Relaxed surfaces of CsAlCdAs2 (Pnma)

Miller indices refer to the conventional cell with roughly a = 10.7 Å, b = 4.3 Å, c = 11.1 Å. A slab's termination, or an adsorbate's site, needn't be the most stable one. Unless it was free, the lattice is the bulk crystal's, which may come from another functional.

A (100) slab (4 Al, 8 As, 4 Cd and 4 Cs atoms), relaxed in r2SCAN+rVV10:
20
Lattice="4.3993 0 0 0 11.0987 0 0 0 27.4015" pbc="T T F"
Cs 3.299 3.754 8.104
As 1.1 6.144 9.504
Cd 3.299 0.512 10.137
As 1.1 1.883 10.529
Al 3.299 6.871 10.577
Al 1.1 4.326 11.222
As 3.299 9.245 11.287
Cd 1.1 10.371 12.2
As 3.299 5.02 12.357
Cs 3.299 1.817 13.649
Cs 1.1 7.366 13.753
As 1.1 10.57 15.044
Cd 3.299 4.821 15.202
As 1.1 3.696 16.114
Al 3.299 9.875 16.179
Al 1.1 1.322 16.824
As 3.299 7.432 16.872
Cd 1.1 6.062 17.264
As 3.299 0.594 17.897
Cs 1.1 9.303 19.297

A (100) slab (4 Al, 8 As, 4 Cd and 4 Cs atoms), relaxed in r2SCAN+rVV10:
20
Lattice="4.3993 0 0 0 11.0987 0 0 0 27.2084" pbc="T T F"
Cs 1.1 7.436 8.223
As 1.1 10.601 9.395
Cd 3.299 4.797 10.052
Al 3.299 9.873 10.491
As 1.1 3.694 10.652
As 3.299 7.367 11.049
Al 1.1 1.248 11.117
Cd 1.1 6.192 12.105
As 3.299 0.571 12.299
Cs 1.1 9.259 13.521
Cs 3.299 3.71 13.687
As 1.1 6.12 14.909
Cd 3.299 0.642 15.104
Al 3.299 6.797 16.091
As 1.1 1.818 16.159
As 3.299 9.243 16.557
Al 1.1 4.324 16.717
Cd 1.1 10.346 17.156
As 3.299 5.052 17.814
Cs 3.299 1.887 18.985

A (010) slab (12 Al, 24 As, 12 Cd and 12 Cs atoms), relaxed in r2SCAN+rVV10:
60
Lattice="10.9249 0 0 0 11.0987 0 0 0 27.3783" pbc="T T F"
Cs 8.128 7.211 7.75
Cs 2.665 9.437 7.75
As 0.353 1.736 7.989
As 5.815 3.813 7.989
As 1.293 5.982 8.252
As 6.756 10.666 8.252
Cd 3.915 5.633 8.36
Cd 9.377 11.015 8.36
Al 5.43 1.548 8.713
Al 10.892 4.001 8.713
As 5.184 7.357 10.147
As 10.646 9.291 10.147
Cd 1.078 0.645 10.32
Cd 6.541 4.904 10.32
Al 0.342 6.852 10.386
Al 5.805 9.796 10.386
As 4.018 0.5 10.469
As 9.481 5.05 10.469
Cs 8.273 1.983 10.704
Cs 2.811 3.567 10.704
Cd 4.313 6.275 12.469
Cs 8.078 7.35 12.547
Cs 2.616 9.298 12.547
Cd 9.776 10.373 12.469
Al 5.151 1.316 12.644
As 0.272 1.788 12.636
As 5.735 3.761 12.636
Al 10.614 4.234 12.644
As 1.418 6.099 12.594
As 6.881 10.549 12.594
Al 0.311 6.865 14.735
As 5.19 7.338 14.742
As 10.653 9.311 14.742
Al 5.774 9.783 14.735
As 4.044 0.55 14.785
Cs 8.309 1.801 14.831
Cs 2.847 3.749 14.831
As 9.507 5 14.785
Cd 1.149 0.726 14.91
Cd 6.612 4.824 14.91
Cs 8.114 7.532 16.675
Cs 2.652 9.116 16.675
As 1.444 6.049 16.909
As 6.906 10.599 16.909
Al 5.12 1.303 16.993
Al 10.583 4.246 16.993
Cd 4.384 6.195 17.058
Cd 9.847 10.453 17.058
As 0.279 1.808 17.231
As 5.741 3.742 17.231
Al 0.033 7.098 18.665
Al 5.495 9.55 18.665
Cd 1.547 0.084 19.018
Cd 7.01 5.465 19.018
As 4.169 0.433 19.127
As 9.632 5.116 19.127
As 5.11 7.286 19.389
As 10.572 9.363 19.389
Cs 8.26 1.662 19.628
Cs 2.797 3.888 19.628

A (011) slab (12 Al, 24 As, 12 Cd and 12 Cs atoms), relaxed in r2SCAN+rVV10:
60
Lattice="10.9249 0 0 0 11.9388 0 0 0 29.3785" pbc="T T F"
As 0.646 3.932 8.195
As 4.817 9.901 8.195
Cs 3.938 5.326 8.469
Cs 1.525 11.296 8.469
Cs 8.301 2.884 9.746
Al 0.305 5.666 9.703
Cs 8.087 8.854 9.746
Al 5.157 11.636 9.703
As 4.142 1.868 9.959
As 1.32 7.838 9.959
Cd 1.589 2.679 10.258
Cd 3.874 8.648 10.258
As 9.499 5.856 11.533
As 6.889 11.826 11.533
Cd 6.845 5.821 11.793
Cd 9.543 11.791 11.793
Al 5.138 1.647 12.152
Al 0.324 7.616 12.152
As 0.127 2.018 12.332
As 5.335 7.987 12.332
As 5.751 3.87 13.09
As 10.636 9.84 13.09
Al 10.506 4.3 13.237
Al 5.882 10.269 13.237
Cd 1.306 0.006 13.742
Cd 4.156 5.975 13.742
As 4.067 0.016 13.791
As 1.395 5.986 13.791
Cs 8.132 1.417 14.534
Cs 8.256 7.386 14.534
Cs 2.669 2.932 14.845
Cs 2.793 8.901 14.845
Cd 6.769 4.342 15.637
As 9.53 4.332 15.587
As 6.858 10.302 15.587
Cd 9.619 10.312 15.637
Al 5.043 0.048 16.142
Al 0.419 6.018 16.142
As 0.289 0.478 16.288
As 5.174 6.447 16.288
As 5.59 2.331 17.046
As 10.798 8.3 17.046
Al 10.6 2.702 17.227
Al 5.787 8.671 17.227
Cd 4.08 4.496 17.585
Cd 1.382 10.466 17.585
As 1.426 4.461 17.845
As 4.036 10.431 17.845
Cd 7.051 1.669 19.12
Cd 9.336 7.639 19.12
As 9.605 2.48 19.419
As 6.783 8.45 19.419
Cs 2.838 1.464 19.632
Cs 2.624 7.433 19.632
Al 10.62 4.651 19.675
Al 5.768 10.621 19.675
Cs 6.987 4.991 20.909
Cs 9.4 10.961 20.909
As 6.108 0.417 21.183
As 10.279 6.386 21.183

A (110) slab (12 Al, 24 As, 12 Cd and 12 Cs atoms), relaxed in r2SCAN+rVV10:
60
Lattice="11.0987 0 0 0 11.7774 0 0 0 28.5865" pbc="T T F"
Cs 1.88 1.2 7.934
Cs 7.512 2.573 8.333
As 5.141 11.762 8.79
As 9.266 10.969 8.869
As 3.633 4.213 9.087
Cd 5.75 5.612 9.285
As 10.676 3.531 9.722
Al 1.445 5.031 9.688
Cs 3.712 8.359 9.818
Al 7.03 10.801 9.813
Cd 0.162 9.619 9.901
Cd 10.185 0.937 10.682
As 0.515 7.011 10.782
As 1.824 11.249 11.141
Al 4.322 11.691 11.08
As 7.395 5.689 11.179
Al 9.864 5.23 11.289
Cd 4.81 4.178 11.696
As 6.081 10.055 11.981
Cs 1.789 2.753 12.45
Cs 9.158 8.839 12.391
As 5.027 1.689 12.741
Cd 6.102 7.399 12.848
As 9.329 0.728 13.174
Al 1.329 6.67 13.182
As 3.754 6.076 13.297
Al 6.909 0.156 13.434
Cd 0.652 11.107 13.54
As 10.575 5.006 13.757
Cs 7.437 3.78 14.21
Cs 3.662 9.641 14.376
As 0.524 8.414 14.83
Cd 10.446 2.314 15.047
Al 4.19 1.487 15.152
As 7.345 7.345 15.289
As 1.77 0.915 15.412
Al 9.769 6.751 15.404
Cd 4.997 6.022 15.738
As 6.072 11.732 15.845
Cs 9.31 10.668 16.137
Cs 1.941 4.582 16.196
As 5.018 3.366 16.606
Cd 6.289 9.243 16.891
Al 1.234 8.191 17.297
As 9.274 2.172 17.445
As 3.704 7.732 17.408
Al 6.776 1.73 17.506
As 10.584 6.41 17.805
Cd 0.913 0.706 17.904
Cd 10.937 3.801 18.685
Al 4.068 2.62 18.774
Cs 7.386 5.062 18.769
Al 9.654 8.39 18.898
As 0.422 9.89 18.864
Cd 5.348 7.808 19.301
As 7.466 9.208 19.499
As 1.832 2.451 19.717
As 5.957 1.659 19.796
Cs 3.586 10.847 20.254
Cs 9.218 0.443 20.653
